Relaxed point defects in La3Mg2Sb3O14 (R-3m)

Each is one defect in a periodic cell, named by the atoms that it adds and removes. Nearby atoms may have rearranged, and its site needn't be the most stable one. Unless it was free, the lattice is the bulk crystal's, which may come from another functional.

Ga in place of one Mg atom (GaLa12Mg7O56Sb12, charge -1), loosely relaxed in HSE06:
88
Lattice="0 8.657 5.9152 7.4972 -4.3285 5.9152 7.4972 4.3285 -5.9152" pbc="T T T"
O 7.495 4.323 -3.478
O 5.325 3.077 -1.882
O 9.67 3.075 -1.886
O 7.496 6.832 -1.892
O 7.497 2.599 -0.315
O 5.998 5.193 -0.308
O 8.983 5.187 -0.314
Mg 7.465 0.346 0.02
Sb 5.615 3.234 0.013
Sb 9.384 3.231 0.009
Mg 3.998 6.131 0.027
Mg 10.923 6.169 0.032
Sb 7.493 6.522 0.007
O 5.306 1.278 0.344
O 9.694 1.279 0.345
O 3.762 3.964 0.339
O 11.232 3.976 0.335
O 9.032 7.766 0.348
O 2.436 1.411 0.419
O 12.56 1.415 0.423
O 5.982 7.783 0.358
O 7.502 10.23 0.407
O 3.766 -0.316 1.909
O 11.23 -0.316 1.909
O 1.611 3.42 1.915
O 5.872 3.389 1.925
O 9.125 3.389 1.921
O 13.381 3.425 1.916
O 7.498 6.198 1.917
O 5.343 9.891 1.913
O 9.653 9.884 1.915
O 7.492 0.066 1.981
O 3.804 6.431 1.979
O 11.182 6.435 1.981
La 1.883 1.087 2.929
La 13.108 1.09 2.936
La 7.497 10.804 2.944
Mg 3.755 -2.166 2.959
Mg 11.242 -2.165 2.96
La 5.615 1.083 3.009
La 9.378 1.081 2.994
Mg 0.001 4.338 2.962
La 3.75 4.313 3.048
Mg 7.499 4.33 2.967
La 11.245 4.314 3.047
La 5.626 7.574 2.984
La 9.365 7.575 2.998
O 5.344 -1.227 4.01
O 9.65 -1.226 4.009
O 3.724 2.132 4.003
O 11.261 2.131 3.998
O 7.504 2.479 3.998
O 1.605 5.247 4.008
O 5.908 5.255 4.001
O 9.088 5.252 4.004
O 13.394 5.253 4.005
O 7.493 8.672 3.98
O 3.758 8.972 4
O 11.242 8.973 4
O 7.497 -1.597 5.513
O 6.032 0.873 5.544
O 3.769 4.838 5.53
O 11.234 4.846 5.525
O 2.336 7.316 5.521
O 5.244 7.349 5.537
O 9.766 7.343 5.534
O 12.676 7.328 5.525
O 8.995 0.881 5.553
Sb 5.62 -1.042 5.919
Sb 9.373 -1.047 5.918
Sb 7.506 2.184 5.914
Sb 1.9 5.398 5.917
Sb 5.641 5.423 5.916
Sb 9.362 5.421 5.919
Sb 13.102 5.405 5.915
Sb 3.779 8.646 5.91
Sb 11.221 8.648 5.91
O 6.07 3.513 6.291
O 8.946 3.508 6.29
O 7.501 6.029 6.291
O 7.501 1.82 7.812
O 5.329 5.591 7.818
O 9.668 5.59 7.821
La 5.601 3.232 8.788
La 9.394 3.233 8.798
La 7.497 6.515 8.815
O 7.495 4.32 9.491
Ga 7.49 4.289 11.734

Ga in place of one Mg atom (GaLa12Mg7O56Sb12, atomic moments summing to 0.9 μB), loosely relaxed in HSE06:
88
Lattice="0 8.657 5.9152 7.4972 -4.3285 5.9152 7.4972 4.3285 -5.9152" pbc="T T T"
O 7.476 4.248 -4.19
Mg 3.773 2.172 -2.953
La 7.489 2.095 -2.86
O 5.356 3.134 -1.91
O 9.65 3.14 -1.927
O 7.522 6.769 -1.943
O 7.513 2.764 -0.409
O 6.025 5.211 -0.351
O 9.065 5.238 -0.332
Sb 3.756 0.039 -0.018
Sb 11.287 0.066 -0.039
Sb 5.636 3.281 0.002
Sb 9.388 3.268 -0.011
Mg 11.122 6.057 -0.009
Mg 3.732 6.168 -0.023
Sb 7.533 6.501 -0.015
Ga 7.275 12.372 -0.03
O 5.299 1.31 0.309
O 9.805 1.351 0.338
O 3.775 3.993 0.33
O 11.245 3.977 0.331
O 7.534 10.465 0.294
O 2.427 1.452 0.416
O 12.633 1.456 0.421
O 6.078 7.785 0.369
O 8.954 7.861 0.36
O 3.77 -0.292 1.894
O 11.263 -0.31 1.87
O 1.62 3.444 1.916
O 5.878 3.397 1.918
O 9.109 3.393 1.901
O 13.397 3.437 1.923
O 7.533 6.168 1.901
O 9.633 9.906 1.933
O 7.457 -0.064 1.986
O 3.733 6.443 1.97
O 11.23 6.448 1.96
O 5.439 9.842 2.068
La 1.865 1.083 2.858
La 9.369 1.058 2.87
La 13.118 1.091 2.906
La 5.631 7.547 2.899
La 1.907 7.563 2.928
Mg 3.76 -2.141 2.953
La 5.621 1.09 2.951
La 3.745 4.308 3.042
Mg 7.506 4.333 2.955
La 11.229 4.295 3.033
La 9.379 7.563 2.963
La 7.509 -2.17 3.053
O 3.699 2.098 3.93
O 11.258 2.068 3.894
O 13.312 5.279 3.941
O 5.356 -1.207 4.018
O 9.662 -1.197 4.008
O 7.506 2.459 3.991
O 1.613 5.283 4.012
O 5.911 5.261 4.009
O 9.072 5.253 4.006
O 7.49 8.61 3.991
O 3.729 8.958 3.991
O 11.256 9.007 3.961
O 7.518 -1.496 5.503
O 3.776 4.924 5.529
O 10.003 7.251 5.456
O 5.956 0.93 5.568
O 9.059 0.961 5.591
O 11.129 4.552 5.576
O 2.282 7.389 5.587
O 5.279 7.396 5.583
O 12.9 7.587 5.557
Sb 5.632 -1.015 5.93
Sb 9.399 -1 5.92
Sb 7.482 2.193 5.91
Sb 13.018 5.345 5.934
Sb 1.909 5.445 5.93
Sb 5.657 5.435 5.92
Sb 9.37 5.418 5.92
Mg 7.117 8.339 5.94
O 7.517 6.187 6.224
O 6.037 3.525 6.286
O 8.8 3.575 6.385
O 7.474 1.849 7.823
O 5.412 5.591 7.836
O 9.625 5.605 7.841
La 5.582 3.213 8.802
Mg 7.484 0.024 8.874
O 7.533 4.257 10.05

Ge in place of one Sb atom (GeLa12Mg8O56Sb11, charge -1), loosely relaxed in r2SCAN:
88
Lattice="0 8.657 5.9152 7.4972 -4.3285 5.9152 7.4972 4.3285 -5.9152" pbc="T T T"
O 7.553 4.298 -3.969
Mg 3.756 2.152 -2.931
La 7.509 2.15 -2.917
O 5.35 3.113 -1.93
O 9.682 3.117 -1.916
O 7.492 6.798 -1.932
O 7.515 2.728 -0.411
O 5.952 5.22 -0.335
O 9.027 5.242 -0.35
Sb 11.242 0.025 -0.023
Sb 1.878 3.222 -0.005
Sb 5.63 3.225 -0.008
Sb 9.384 3.286 0.002
Mg 3.757 6 -0.024
Mg 11.319 6.1 0.014
Sb 7.491 6.522 -0.007
O 2.247 1.273 0.304
O 5.235 1.29 0.313
O 3.753 3.898 0.344
O 11.253 3.989 0.347
O 7.511 10.492 0.338
O 9.832 1.388 0.396
O 12.662 1.381 0.394
O 6.068 7.873 0.394
O 8.931 7.868 0.388
O 3.755 -0.281 1.811
O 11.249 -0.333 1.893
O 7.468 -0.044 1.942
O 1.62 3.388 1.919
O 5.895 3.395 1.915
O 9.105 3.434 1.922
O 13.402 3.429 1.919
O 7.496 6.168 1.906
O 3.754 6.408 1.931
O 5.36 9.932 1.925
O 9.641 9.924 1.929
O 11.263 6.446 1.984
Mg 3.754 -2.123 2.917
La 1.914 1.058 2.909
La 5.602 1.056 2.876
La 9.361 1.067 2.889
La 13.144 1.066 2.885
La 1.93 7.583 2.929
La 5.582 7.584 2.931
La 9.374 7.579 2.938
La 7.507 -2.181 3.003
Mg 0.013 4.336 2.956
La 3.761 4.306 3.045
Mg 7.498 4.337 2.955
La 11.256 4.302 3.056
O 11.252 2.084 3.936
O 7.458 8.624 3.948
O 5.332 -1.215 3.996
O 9.656 -1.216 3.988
O 3.768 2.119 3.969
O 7.515 2.466 3.983
O 1.603 5.262 3.997
O 5.907 5.263 4
O 9.083 5.259 4.002
O 13.427 5.254 4.004
O 11.246 9.009 3.973
O 3.759 8.957 4.052
O 7.49 -1.613 5.512
O 3.751 4.867 5.532
O 11.25 4.877 5.529
O 9.757 7.385 5.521
O 12.691 7.363 5.498
O 5.97 0.91 5.57
O 9.049 0.888 5.584
O 2.286 7.395 5.568
O 5.246 7.399 5.576
Sb 5.619 -1.052 5.916
Sb 7.511 2.192 5.909
Sb 1.884 5.456 5.918
Sb 5.616 5.45 5.92
Sb 9.375 5.461 5.917
Sb 13.131 5.461 5.917
Mg 0.5 8.448 5.915
Mg 7.116 8.351 5.905
Ge 3.765 8.674 5.888
O 6.051 3.524 6.294
O 8.928 3.547 6.309
O 7.492 6.15 6.254
O 7.507 1.841 7.822
O 5.368 5.586 7.848
O 9.652 5.601 7.839
La 5.639 3.248 8.878
O 7.563 4.304 9.877

Ge in place of one Sb atom (GeLa12Mg8O56Sb11, charge +1), loosely relaxed in r2SCAN:
88
Lattice="0 8.657 5.9152 7.4972 -4.3285 5.9152 7.4972 4.3285 -5.9152" pbc="T T T"
O 7.553 4.346 -3.968
La 7.507 2.187 -2.99
La 9.39 5.418 -2.891
O 5.381 3.234 -2.015
O 9.658 3.077 -1.917
O 7.484 6.812 -1.894
O 7.467 2.655 -0.415
O 8.917 5.148 -0.365
O 5.912 5.27 -0.296
O 5.176 1.259 -0.153
Sb 5.61 3.312 -0.093
Sb 11.215 -0.001 0.009
Mg 0.357 0.259 -0.02
Sb 1.861 3.179 0.002
Sb 9.346 3.23 0.001
Sb 13.108 3.197 -0.017
Sb 7.499 6.486 0.022
Mg 4.158 6.743 -0.004
Sb 9.337 9.731 -0.024
O 9.652 1.251 0.325
O 2.226 1.197 0.375
O 12.699 1.277 0.362
O 11.229 3.729 0.41
O 3.728 3.792 0.352
O 5.983 7.777 0.39
O 8.992 7.78 0.366
O 7.463 10.284 0.4
O 5.864 3.255 1.833
O 3.789 -0.301 1.912
O 11.197 -0.272 1.926
O 1.598 3.375 1.919
O 9.065 3.385 1.921
O 13.421 3.418 1.886
O 7.47 6.172 1.947
O 9.664 9.94 1.875
O 7.512 0.023 1.956
O 11.258 6.536 1.954
O 3.801 6.565 1.984
O 5.293 9.867 1.968
Mg 11.273 -2.031 2.943
La 13.145 1.126 2.887
La 3.756 4.332 2.876
La 11.243 4.34 2.894
La 9.38 7.564 2.936
La 5.622 1.041 2.994
Mg 7.5 4.306 2.966
Mg 14.97 4.299 2.962
La 13.099 7.577 3.04
Mg 11.245 10.809 2.964
La 9.382 1.113 3.053
La 5.678 7.569 3.087
O 11.293 2.207 3.949
O 5.355 -1.288 3.98
O 9.638 -1.285 3.997
O 3.774 2.22 3.952
O 7.46 2.487 3.998
O 1.584 5.229 3.974
O 5.895 5.22 3.999
O 13.371 5.22 4.026
O 9.114 5.252 4.005
O 7.557 8.656 3.974
O 11.202 8.97 4.006
O 4.263 9.504 4.639
O 5.998 0.794 5.496
O 8.856 0.765 5.527
O 4.906 7.231 5.49
O 12.576 7.263 5.531
O 2.174 7.391 5.479
O 7.491 -1.855 5.572
O 3.707 4.687 5.558
O 11.219 4.657 5.602
O 9.685 7.353 5.617
Sb 7.429 2.121 5.905
Mg 3.832 2.593 5.914
Sb 5.576 5.397 5.918
Sb 9.353 5.375 5.931
Sb 13.078 5.388 5.947
Mg 7.955 8.643 5.929
Ge 3.556 8.441 6.071
O 5.901 3.411 6.253
O 8.836 3.484 6.314
O 7.464 6.047 6.274
O 7.448 1.818 7.836
O 5.334 5.536 7.839
O 9.691 5.508 7.87
La 9.273 3.123 8.758
La 7.497 6.49 8.834
O 7.539 4.325 9.84

Ge in place of one Sb atom (GeLa12Mg8O56Sb11, charge +3), loosely relaxed in r2SCAN:
88
Lattice="0 8.657 5.9152 7.4972 -4.3285 5.9152 7.4972 4.3285 -5.9152" pbc="T T T"
O 7.47 4.401 -4.026
Mg 3.76 2.183 -2.935
La 5.602 5.449 -2.903
La 9.429 5.445 -2.853
O 9.712 3.12 -1.961
O 5.359 3.094 -1.93
O 7.472 6.826 -1.895
O 7.557 2.631 -0.412
O 8.891 5.155 -0.418
O 5.933 5.179 -0.346
Mg 14.387 0.137 -0.098
Ge 4.289 -0.008 0.047
Mg 7.594 0.47 -0.006
Sb 5.663 3.226 -0.019
Sb 9.407 3.28 -0.032
Sb 7.442 6.46 0.018
Sb 9.298 9.594 -0.012
Sb 5.624 9.749 0.016
O 1.407 0.017 0.306
O 5.597 1.235 0.275
O 9.715 1.311 0.318
O 12.715 1.303 0.315
O 11.273 3.971 0.297
O 5.937 7.772 0.356
O 8.911 7.761 0.421
O 7.497 10.335 0.389
O 3.716 3.392 0.484
O 3.779 -0.047 1.755
O 9.674 9.997 1.84
O 11.229 -0.279 1.931
O 1.549 3.307 1.889
O 5.933 3.414 1.891
O 9.139 3.407 1.893
O 13.384 3.403 1.89
O 7.462 6.164 1.935
O 11.262 6.468 1.94
O 5.341 9.884 1.944
O 7.577 0.059 1.968
O 3.766 6.533 1.988
La 5.684 1.133 2.933
La 3.79 4.339 2.93
La 11.244 4.346 2.937
La 7.517 10.821 2.924
La 9.399 1.131 2.968
Mg 7.519 4.337 2.954
Mg 14.935 4.338 2.962
La 9.377 7.534 2.967
La 5.664 7.561 3.021
O 7.556 8.722 3.929
O 9.654 -1.297 4.037
O 5.374 -1.226 3.965
O 3.797 2.181 3.982
O 11.312 2.198 3.986
O 7.52 2.525 4.004
O 5.909 5.22 3.995
O 1.549 5.316 3.994
O 9.118 5.251 4.002
O 13.377 5.275 4.012
O 11.222 8.959 3.997
O 3.688 8.949 4.297
O 3.7 5.051 5.416
O 8.962 0.887 5.519
O 7.511 -1.803 5.557
O 6.023 0.869 5.551
O 11.261 4.726 5.58
O 5.414 7.321 5.568
O 9.78 7.304 5.551
O 12.772 7.399 5.609
O 2.19 7.719 5.799
Sb 5.633 -1.082 5.888
Sb 9.298 -0.96 5.894
Mg 4.172 1.893 5.92
Sb 7.504 2.214 5.913
Sb 5.622 5.372 5.909
Sb 9.383 5.388 5.93
Sb 11.189 8.646 5.919
Mg 11.454 2.626 5.951
O 5.881 3.393 6.228
O 9.041 3.441 6.289
O 7.508 5.802 6.374
O 7.499 1.861 7.819
O 5.298 5.564 7.81
O 9.714 5.548 7.854
La 5.596 3.255 8.841
La 9.346 3.273 8.843
La 7.504 6.51 8.779
Mg 3.772 6.486 8.86
O 7.429 4.349 9.802

Ge in place of one Sb atom (GeLa12Mg8O56Sb11, atomic moments summing to 0.9 μB), loosely relaxed in r2SCAN:
88
Lattice="0 8.657 5.9152 7.4972 -4.3285 5.9152 7.4972 4.3285 -5.9152" pbc="T T T"
O 7.557 4.366 -3.968
La 5.648 5.4 -2.977
Mg 7.495 8.648 -2.962
La 9.397 5.433 -2.908
O 5.351 3.055 -1.943
O 9.644 3.077 -1.931
O 7.493 6.815 -1.91
O 7.488 2.504 -0.35
O 6.039 5.125 -0.384
O 8.932 5.135 -0.386
Mg 7.873 0.226 0.002
Mg 0.435 0.262 -0.015
Sb 1.873 3.208 -0.004
Sb 5.603 3.188 -0.022
Sb 9.358 3.227 -0.003
Sb 13.12 3.198 -0.019
Sb 7.487 6.465 0.005
O 5.125 1.247 0.339
O 2.255 1.254 0.337
O 9.698 1.263 0.348
O 5.935 7.735 0.334
O 9 7.777 0.333
O 12.69 1.283 0.378
O 3.741 3.804 0.37
O 11.239 3.751 0.388
O 7.465 10.261 0.4
O 3.731 -0.322 1.838
O 11.23 -0.326 1.934
O 1.595 3.391 1.916
O 5.901 3.367 1.895
O 9.076 3.397 1.913
O 13.417 3.395 1.895
O 7.482 6.186 1.927
O 11.265 6.55 1.949
O 5.32 9.86 1.925
O 9.649 9.891 1.906
O 7.541 0.042 1.967
O 3.785 6.554 1.954
La 3.758 4.356 2.865
La 11.255 4.352 2.863
La 9.371 7.574 2.939
La 7.497 10.852 2.897
La 5.635 1.079 2.964
La 9.4 1.101 3.048
Mg 7.487 4.323 2.952
La 13.136 7.585 3.025
Mg 3.732 10.801 2.976
La 5.627 7.607 3.072
O 3.774 2.226 3.945
O 11.299 2.219 3.948
O 5.35 -1.263 3.969
O 9.634 -1.257 3.989
O 7.482 2.494 4.004
O 13.386 5.218 3.999
O 1.608 5.278 3.98
O 5.882 5.251 3.997
O 9.104 5.255 3.981
O 7.539 8.699 3.956
O 11.22 8.974 4.013
O 3.706 8.974 4.084
O 6.034 0.795 5.514
O 8.896 0.791 5.529
O 12.587 7.248 5.503
O 5.038 7.296 5.535
O 7.5 -1.837 5.568
O 3.721 4.715 5.565
O 11.218 4.685 5.575
O 2.201 7.399 5.608
O 9.675 7.37 5.584
Sb 7.461 2.14 5.92
Mg 11.461 2.546 5.91
Mg 3.816 2.612 5.907
Sb 1.856 5.429 5.903
Sb 5.587 5.412 5.917
Sb 9.34 5.394 5.902
Sb 13.093 5.374 5.916
Ge 3.693 8.632 5.911
Sb 11.228 8.636 5.93
O 5.921 3.427 6.246
O 8.937 3.461 6.282
O 7.463 5.987 6.292
O 7.466 1.846 7.841
O 5.33 5.543 7.839
O 9.65 5.562 7.818
La 7.498 6.505 8.822
La 9.373 3.248 8.859
Mg 3.745 6.48 8.854
O 7.539 4.357 9.862

Ge in place of one Sb atom (GeLa12Mg8O56Sb11, charge +2, atomic moments summing to 0.9 μB), loosely relaxed in r2SCAN:
88
Lattice="0 8.657 5.9152 7.4972 -4.3285 5.9152 7.4972 4.3285 -5.9152" pbc="T T T"
O 7.558 4.36 -3.972
La 9.376 5.42 -2.848
O 5.379 3.228 -1.992
O 9.656 3.064 -1.918
O 7.475 6.827 -1.898
O 4.238 0.977 -0.947
O 7.461 2.647 -0.411
O 8.844 5.112 -0.393
O 5.87 5.328 -0.309
O 5.274 1.297 -0.074
Sb 5.654 3.4 -0.081
Sb 11.234 0.012 -0.003
Mg 0.223 0.302 -0.03
Sb 1.85 3.171 -0.008
Sb 9.345 3.216 -0.002
Sb 13.099 3.227 -0.024
Sb 7.483 6.5 0.013
Mg 4.116 6.816 -0.015
Sb 5.577 9.727 0.045
Sb 9.324 9.67 -0.027
O 2.173 1.14 0.311
O 9.659 1.243 0.311
O 12.723 1.291 0.336
O 3.742 3.674 0.389
O 11.219 3.752 0.395
O 5.97 7.787 0.4
O 8.97 7.757 0.386
O 7.458 10.235 0.436
O 5.898 3.308 1.84
O 3.776 -0.301 1.94
O 11.213 -0.235 1.917
O 7.519 0.021 1.94
O 1.594 3.339 1.907
O 9.071 3.379 1.917
O 13.415 3.429 1.879
O 7.463 6.158 1.934
O 11.282 6.533 1.94
O 9.681 9.938 1.862
O 3.788 6.558 1.97
O 5.268 9.857 2.001
Mg 11.263 -1.979 2.886
La 13.149 1.144 2.879
La 3.745 4.326 2.881
La 11.242 4.348 2.892
La 9.402 7.563 2.917
La 7.522 10.845 2.921
La 5.648 1.053 2.981
La 9.381 1.117 3.042
Mg 7.507 4.299 2.963
Mg 14.962 4.299 2.958
La 5.717 7.507 3.013
La 13.113 7.573 3.037
Mg 11.251 10.797 2.983
O 3.795 2.204 3.935
O 11.289 2.213 3.942
O 5.36 -1.256 3.973
O 9.661 -1.301 3.995
O 7.466 2.477 3.993
O 1.58 5.198 3.969
O 5.89 5.22 3.996
O 13.368 5.237 4.035
O 9.11 5.257 3.995
O 7.545 8.645 3.972
O 11.225 8.959 3.994
O 5.949 0.849 5.526
O 8.859 0.753 5.518
O 4.847 7.238 5.457
O 2.116 7.328 5.457
O 7.482 -1.832 5.553
O 3.713 4.654 5.556
O 11.22 4.674 5.602
O 9.724 7.346 5.606
O 12.63 7.293 5.568
Sb 7.447 2.124 5.901
Mg 4.016 2.521 5.898
Sb 5.57 5.4 5.91
Sb 9.35 5.38 5.919
Mg 7.996 8.571 5.922
Ge 3.455 8.291 6.139
O 7.46 6.092 6.243
O 5.941 3.433 6.261
O 8.861 3.479 6.296
O 7.464 1.811 7.828
O 5.336 5.569 7.824
O 9.677 5.517 7.859
La 9.26 3.117 8.749
La 7.495 6.495 8.827
O 7.531 4.335 9.83

One O vacancy (La12Mg8O55Sb12, charge -2), loosely relaxed in r2SCAN:
87
Lattice="0 8.657 5.9152 7.4972 -4.3285 5.9152 7.4972 4.3285 -5.9152" pbc="T T T"
O 7.541 4.281 -3.981
Mg 7.501 8.655 -2.95
La 7.485 2.174 -2.906
O 5.398 3.171 -2.133
O 9.688 3.099 -1.911
O 7.472 6.776 -1.917
O 7.56 2.743 -0.426
O 5.95 5.166 -0.299
O 9.048 5.242 -0.312
Sb 11.232 0.018 -0.019
Sb 3.851 0.147 -0.021
Sb 5.556 3.088 -0.01
Sb 9.384 3.246 0.006
Sb 13.094 3.273 0.017
Mg 4.059 6.095 -0.007
Sb 7.464 6.463 -0.003
Mg 10.821 6.59 0.012
O 2.027 1.314 0.35
O 9.701 1.272 0.343
O 6.008 7.797 0.343
O 8.992 7.797 0.336
O 7.51 10.415 0.332
O 12.631 1.363 0.414
O 11.233 3.879 0.409
O 3.629 4.051 0.356
O 11.174 -0.337 1.881
O 9.101 3.393 1.938
O 13.403 3.441 1.923
O 7.505 6.167 1.915
O 3.808 6.458 1.932
O 5.386 9.891 1.888
O 9.653 9.9 1.919
O 7.473 -0.005 1.953
O 1.573 3.418 1.952
O 11.212 6.497 1.967
O 3.753 -0.217 2.053
O 5.813 3.359 2.069
La 13.133 1.022 2.886
La 1.887 1.059 2.931
La 1.935 7.577 2.887
La 9.365 7.583 2.94
La 7.486 -2.169 3.01
Mg 3.754 -2.116 2.961
La 9.359 1.086 2.981
La 3.776 4.319 2.962
Mg 7.462 4.306 2.964
La 11.253 4.308 2.982
La 5.603 7.582 2.985
La 5.602 1.094 3.057
O 3.712 8.869 3.765
O 5.322 -1.263 4.024
O 9.65 -1.247 4.012
O 11.274 2.122 3.954
O 3.69 2.182 3.997
O 7.513 2.517 4.018
O 5.914 5.238 4.008
O 13.415 5.247 3.991
O 1.607 5.282 4.002
O 9.086 5.253 3.989
O 7.524 8.633 3.991
O 11.235 8.987 3.981
O 7.446 -1.619 5.508
O 6 0.873 5.524
O 8.889 0.855 5.508
O 11.242 4.856 5.507
O 5.251 7.297 5.531
O 12.654 7.33 5.5
O 9.702 7.381 5.533
O 3.746 4.748 5.585
O 2.273 7.407 5.606
Sb 9.316 -1.054 5.935
Sb 7.475 2.18 5.927
Sb 5.632 5.421 5.925
Sb 9.368 5.405 5.902
Sb 13.128 5.423 5.899
Sb 1.893 5.452 5.913
Mg 7.836 8.32 5.934
Mg 0.491 8.533 5.912
O 6.06 3.521 6.338
O 8.915 3.518 6.323
O 7.517 6.123 6.259
O 7.475 1.822 7.834
O 9.631 5.635 7.803
O 5.364 5.583 7.856
Mg 11.26 6.484 8.819
La 5.634 3.249 8.875
O 7.544 4.305 9.871

One O vacancy (La12Mg8O55Sb12, charge -1, atomic moments summing to 0.9 μB), loosely relaxed in r2SCAN:
87
Lattice="0 8.657 5.9152 7.4972 -4.3285 5.9152 7.4972 4.3285 -5.9152" pbc="T T T"
O 7.542 4.289 -3.976
Mg 7.497 8.653 -2.952
La 7.486 2.167 -2.922
O 5.359 3.138 -2.053
O 9.669 3.099 -1.914
O 7.472 6.771 -1.915
O 7.518 2.703 -0.419
O 5.948 5.144 -0.304
O 9.031 5.227 -0.319
Sb 11.239 0.011 -0.016
Sb 3.835 0.141 -0.021
Sb 5.542 3.091 -0.016
Sb 9.365 3.238 0.007
Sb 13.093 3.262 0.015
Mg 4.047 6.099 -0.01
Sb 7.459 6.457 0.001
Mg 10.841 6.652 0.013
O 2.09 1.301 0.334
O 9.683 1.258 0.333
O 3.663 4.008 0.34
O 6.001 7.789 0.347
O 8.988 7.791 0.334
O 7.507 10.408 0.339
O 12.642 1.351 0.409
O 11.225 3.841 0.413
O 11.191 -0.332 1.891
O 1.58 3.41 1.94
O 9.082 3.385 1.932
O 13.401 3.424 1.925
O 7.492 6.166 1.919
O 3.802 6.456 1.937
O 5.37 9.889 1.897
O 9.646 9.9 1.92
O 3.762 -0.227 1.989
O 7.474 0.004 1.958
O 5.823 3.344 1.996
O 11.213 6.501 1.965
La 13.132 1.032 2.888
La 1.881 1.066 2.946
La 9.366 7.572 2.948
La 7.481 -2.173 2.996
Mg 3.75 -2.135 2.957
La 9.365 1.09 2.985
La 3.762 4.318 2.964
Mg 7.471 4.308 2.958
La 11.25 4.314 2.976
La 5.612 7.578 2.982
La 5.608 1.084 3.069
O 3.712 8.927 3.853
O 5.317 -1.255 4.017
O 9.639 -1.242 4.006
O 11.283 2.121 3.95
O 3.695 2.181 3.992
O 7.495 2.508 4.014
O 5.898 5.228 4.002
O 9.078 5.25 3.987
O 13.414 5.241 3.992
O 1.614 5.282 4.002
O 7.522 8.637 3.989
O 11.234 8.985 3.983
O 7.453 -1.656 5.52
O 6.015 0.857 5.529
O 8.918 0.861 5.523
O 11.236 4.857 5.505
O 5.195 7.305 5.507
O 12.664 7.329 5.506
O 9.708 7.377 5.542
O 3.74 4.727 5.591
O 2.279 7.414 5.605
Sb 9.315 -1.058 5.925
Sb 7.476 2.177 5.928
Sb 1.888 5.45 5.915
Sb 5.626 5.424 5.922
Sb 9.361 5.405 5.9
Sb 13.119 5.418 5.901
Mg 7.887 8.381 5.938
Mg 0.468 8.544 5.907
O 7.504 6.137 6.248
O 6.059 3.52 6.336
O 8.912 3.517 6.32
O 7.485 1.824 7.837
O 5.354 5.59 7.848
O 9.629 5.616 7.807
La 9.418 3.246 8.802
Mg 11.241 6.491 8.83
La 5.634 3.242 8.879
O 7.549 4.303 9.864

One interstitial H atom (HLa12Mg8O56Sb12, charge +1), loosely relaxed in r2SCAN:
89
Lattice="0 8.657 5.9152 7.4972 -4.3285 5.9152 7.4972 4.3285 -5.9152" pbc="T T T"
O 7.501 4.36 -3.915
La 7.599 2.179 -2.97
La 5.617 5.413 -2.864
La 9.389 5.414 -2.891
Mg 3.619 2.123 -2.785
O 5.358 3.03 -1.889
O 9.658 3.025 -1.904
O 7.492 6.821 -1.864
O 6.083 5.123 -0.358
O 8.941 5.09 -0.385
O 7.52 2.459 -0.316
Mg 7.116 0.255 -0.004
Sb 1.884 3.228 0.019
Sb 5.655 3.21 0.022
Sb 9.394 3.181 0.015
Sb 13.125 3.197 0.006
Sb 7.537 6.448 0.04
Sb 9.384 9.685 0.007
O 2.213 1.248 0.331
O 12.85 1.211 0.341
O 5.268 1.249 0.373
O 3.766 3.729 0.414
O 11.263 3.784 0.389
O 9.096 7.709 0.354
O 7.504 10.234 0.412
O 9.895 1.283 0.461
O 6.101 7.833 0.487
H 5.04 11.118 1.698
O 5.276 10.148 1.824
O 11.409 -0.481 1.901
O 13.412 3.346 1.919
O 1.591 3.369 1.932
O 5.926 3.378 1.937
O 9.086 3.381 1.921
O 9.672 9.861 1.922
O 3.736 -0.322 1.955
O 7.453 0.031 1.954
O 7.528 6.146 1.954
O 3.715 6.525 1.96
O 11.245 6.54 1.988
La 9.357 1.069 2.943
Mg 0.015 4.29 2.945
La 3.745 4.334 2.892
La 11.239 4.328 2.874
La 5.609 1.078 3.047
Mg 7.521 4.298 2.971
La 5.627 7.501 2.981
La 1.842 7.563 3.039
La 9.366 7.559 3.043
Mg 11.264 10.792 2.968
O 11.199 2.18 3.948
O 13.41 5.178 3.917
O 7.432 8.68 3.939
O 5.353 -1.283 4.005
O 9.613 -1.224 4.007
O 3.746 2.218 3.987
O 7.534 2.457 4.017
O 1.598 5.209 4.009
O 9.129 5.211 4.018
O 5.9 5.263 3.989
O 3.78 8.948 4.026
O 11.257 8.971 4.01
O 6.112 0.768 5.536
O 2.354 7.258 5.534
O 9.854 7.278 5.543
O 12.724 7.25 5.459
O 7.516 -1.775 5.579
O 9.056 0.863 5.609
O 11.286 4.639 5.601
O 3.773 4.713 5.567
O 5.294 7.351 5.6
Sb 13.165 5.339 5.805
Mg 7.466 -3.88 5.948
Sb 7.508 2.131 5.934
Mg 10.887 2.423 5.91
Mg 3.702 2.59 5.946
Sb 5.65 5.383 5.916
Sb 9.41 5.381 5.935
Sb 11.303 8.609 5.913
Sb 3.746 8.617 5.952
O 5.977 3.415 6.242
O 9.034 3.424 6.276
O 7.525 5.918 6.314
O 5.345 5.541 7.826
O 7.506 1.845 7.852
O 9.663 5.536 7.861
La 7.475 6.507 8.808
La 5.641 3.253 8.884
O 7.499 4.386 9.898
